Relaxed crystal structures

La3Ru2Sn3 (C2/m), relaxed in r2SCAN:
{"group": "C2/m", "cell": {"a": 16.809, "b": 4.826, "c": 5.199, "beta": 98.56}, "sites": [["La", "2a", 0, 0, 0], ["La", "4i", 0.1684, 0, 0.5737], ["Ru", "4i", 0.2074, 0, 0.0963], ["Sn", "2d", 0, 0.5, 0.5], ["Sn", "4i", 0.3598, 0, 0.9477]]}

Zr6RuSn2 (P-62m), relaxed in r2SCAN:
{"group": "P-62m", "cell": {"a": 8.069, "c": 3.492}, "sites": [["Zr", "3g", 0.2488, 0, 0.5], ["Zr", "3f", 0.6021, 0, 0], ["Ru", "1a", 0, 0, 0], ["Sn", "2d", "1/3", "2/3", 0.5]]}

Sc6RuSn2 (P-62m), relaxed in r2SCAN:
{"group": "P-62m", "cell": {"a": 7.663, "c": 3.986}, "sites": [["Sc", "3g", 0.2378, 0, 0.5], ["Sc", "3f", 0.6019, 0, 0], ["Ru", "1a", 0, 0, 0], ["Sn", "2d", "1/3", "2/3", 0.5]]}

Sc10Sn6N (P-31m), relaxed in r2SCAN:
{"group": "P-31m", "cell": {"a": 8.384, "c": 6.068}, "sites": [["Sc", "6k", 0.2215, 0, 0.2253], ["Sc", "2c", "1/3", "2/3", 0], ["Sc", "2d", "1/3", "2/3", 0.5], ["Sn", "6k", 0.6007, 0, 0.2515], ["N", "1a", 0, 0, 0]]}

Sc10Ru2Sn5 (Cm), relaxed in r2SCAN:
{"group": "Cm", "cell": {"a": 8.324, "b": 14.693, "c": 6.173, "beta": 89.32}, "sites": [["Sc", "2a", 0.245, 0, 0.255], ["Sc", "4b", 0.8013, 0.1154, 0.223], ["Sc", "2a", 0.7172, 0, 0.7809], ["Sc", "4b", 0.0672, 0.1224, 0.7266], ["Sc", "4b", -0.047, 0.3297, -0.0165], ["Sc", "4b", -0.0421, 0.3454, 0.4716], ["Ru", "2a", -0.0126, 0, 0.007], ["Ru", "2a", 0.5464, 0, 0.1732], ["Sn", "4b", 0.6369, 0.3104, 0.2418], ["Sn", "2a", 0.3496, 0, 0.7649], ["Sn", "4b", 0.2519, 0.2978, 0.7085]]}

Sc10RuSn5N (Cm), relaxed in r2SCAN:
{"group": "Cm", "cell": {"a": 8.276, "b": 14.417, "c": 6.018, "beta": 89.8}, "sites": [["Sc", "2a", 0.245, 0, 0.255], ["Sc", "4b", 0.8956, 0.1063, 0.2512], ["Sc", "2a", 0.7971, 0, 0.8039], ["Sc", "4b", 0.1328, 0.1118, 0.806], ["Sc", "4b", 0.0285, 0.3297, 0.0276], ["Sc", "4b", 0.0337, 0.3615, 0.507], ["N", "2a", 0.0223, 0, 0.0251], ["Ru", "2a", 0.611, 0, 0.2285], ["Sn", "4b", 0.7197, 0.3003, 0.2938], ["Sn", "2a", 0.4291, 0, 0.8232], ["Sn", "4b", 0.3273, 0.2954, 0.7553]]}

La2Sc3RuSn2 (P4/mmm), relaxed in r2SCAN:
{"group": "P4/mmm", "cell": {"a": 4.574, "c": 20.198}, "sites": [["La", "2h", 0.5, 0.5, 0.1472], ["La", "2g", 0, 0, 0.2744], ["Sc", "2f", 0, 0.5, 0], ["Sc", "4i", 0, 0.5, 0.4241], ["Ru", "1b", 0, 0, 0.5], ["Ru", "1d", 0.5, 0.5, 0.5], ["Sn", "2g", 0, 0, 0.1023], ["Sn", "2h", 0.5, 0.5, 0.3166]]}

Y2Sc3RuSn2 (P4/mmm), relaxed in r2SCAN:
{"group": "P4/mmm", "cell": {"a": 4.482, "c": 19.416}, "sites": [["Y", "2h", 0.5, 0.5, 0.1429], ["Y", "2g", 0, 0, 0.2732], ["Sc", "2f", 0, 0.5, 0], ["Sc", "4i", 0, 0.5, 0.4202], ["Ru", "1b", 0, 0, 0.5], ["Ru", "1d", 0.5, 0.5, 0.5], ["Sn", "2g", 0, 0, 0.1093], ["Sn", "2h", 0.5, 0.5, 0.305]]}

La2Zr3RuSn2 (P4/mmm), relaxed in r2SCAN:
{"group": "P4/mmm", "cell": {"a": 4.517, "c": 20.804}, "sites": [["La", "2h", 0.5, 0.5, 0.1466], ["La", "2g", 0, 0, 0.2725], ["Zr", "2f", 0, 0.5, 0], ["Zr", "4i", 0, 0.5, 0.4203], ["Ru", "1b", 0, 0, 0.5], ["Ru", "1d", 0.5, 0.5, 0.5], ["Sn", "2g", 0, 0, 0.1019], ["Sn", "2h", 0.5, 0.5, 0.3149]]}

Ca2Sc3RuSn2 (P4/mmm), relaxed in r2SCAN:
{"group": "P4/mmm", "cell": {"a": 4.597, "c": 19.328}, "sites": [["Ca", "2h", 0.5, 0.5, 0.1449], ["Ca", "2g", 0, 0, 0.2745], ["Sc", "2f", 0, 0.5, 0], ["Sc", "4i", 0, 0.5, 0.4208], ["Ru", "1b", 0, 0, 0.5], ["Ru", "1d", 0.5, 0.5, 0.5], ["Sn", "2g", 0, 0, 0.1047], ["Sn", "2h", 0.5, 0.5, 0.3172]]}

CaLaSc3RuSn2 (P4/mmm), relaxed in r2SCAN:
{"group": "P4/mmm", "cell": {"a": 4.573, "c": 19.876}, "sites": [["Ca", "2h", 0.5, 0.5, 0.1408], ["La", "2g", 0, 0, 0.2734], ["Sc", "2f", 0, 0.5, 0], ["Sc", "4i", 0, 0.5, 0.423], ["Ru", "1b", 0, 0, 0.5], ["Ru", "1d", 0.5, 0.5, 0.5], ["Sn", "2g", 0, 0, 0.1031], ["Sn", "2h", 0.5, 0.5, 0.3118]]}

SrLaSc3RuSn2 (P4/mmm), relaxed in r2SCAN:
{"group": "P4/mmm", "cell": {"a": 4.613, "c": 20.246}, "sites": [["Sr", "2h", 0.5, 0.5, 0.1446], ["La", "2g", 0, 0, 0.2789], ["Sc", "2f", 0, 0.5, 0], ["Sc", "4i", 0, 0.5, 0.4249], ["Ru", "1b", 0, 0, 0.5], ["Ru", "1d", 0.5, 0.5, 0.5], ["Sn", "2g", 0, 0, 0.1008], ["Sn", "2h", 0.5, 0.5, 0.3166]]}

Sr2La2Sc6Ru2Sn4N (P4/mmm), relaxed in r2SCAN:
{"group": "P4/mmm", "cell": {"a": 4.575, "c": 20.124}, "sites": [["Sr", "2h", 0.5, 0.5, 0.1358], ["La", "2g", 0, 0, 0.2737], ["Sc", "2f", 0, 0.5, 0], ["Sc", "4i", 0, 0.5, 0.4236], ["Ru", "1b", 0, 0, 0.5], ["Ru", "1d", 0.5, 0.5, 0.5], ["Sn", "2g", 0, 0, 0.1044], ["Sn", "2h", 0.5, 0.5, 0.3148], ["N", "1c", 0.5, 0.5, 0]]}

SrLaSc3RuSn2 (P4mm), relaxed in r2SCAN:
{"group": "P4mm", "cell": {"a": 4.61, "c": 20.252}, "sites": [["Sr", "1b", 0.5, 0.5, 0.1468], ["Sr", "1a", 0, 0, 0.2766], ["La", "1b", 0.5, 0.5, 0.8531], ["La", "1a", 0, 0, 0.7237], ["Sc", "2c", 0.5, 0, -0.0015], ["Sc", "2c", 0.5, 0, 0.4241], ["Sc", "2c", 0.5, 0, 0.575], ["Ru", "1a", 0, 0, 0.4999], ["Ru", "1b", 0.5, 0.5, 0.4995], ["Sn", "1a", 0, 0, 0.0966], ["Sn", "1b", 0.5, 0.5, 0.3223], ["Sn", "1a", 0, 0, 0.8957], ["Sn", "1b", 0.5, 0.5, 0.6833]]}

SrLaSc3RuSn2 (Pnma), relaxed in r2SCAN:
{"group": "Pnma", "cell": {"a": 13.876, "b": 7.479, "c": 8.36}, "sites": [["Sc", "8d", 0.1093, -0.0264, 0.099], ["Sr", "4c", 0.1289, 0.25, 0.766], ["Sc", "4c", 0.2874, 0.25, 0.2746], ["La", "4c", 0.0047, 0.25, 0.3864], ["Sn", "8d", 0.3149, 0.039, -0.0439], ["Ru", "4c", 0.4771, 0.25, 0.4115]]}
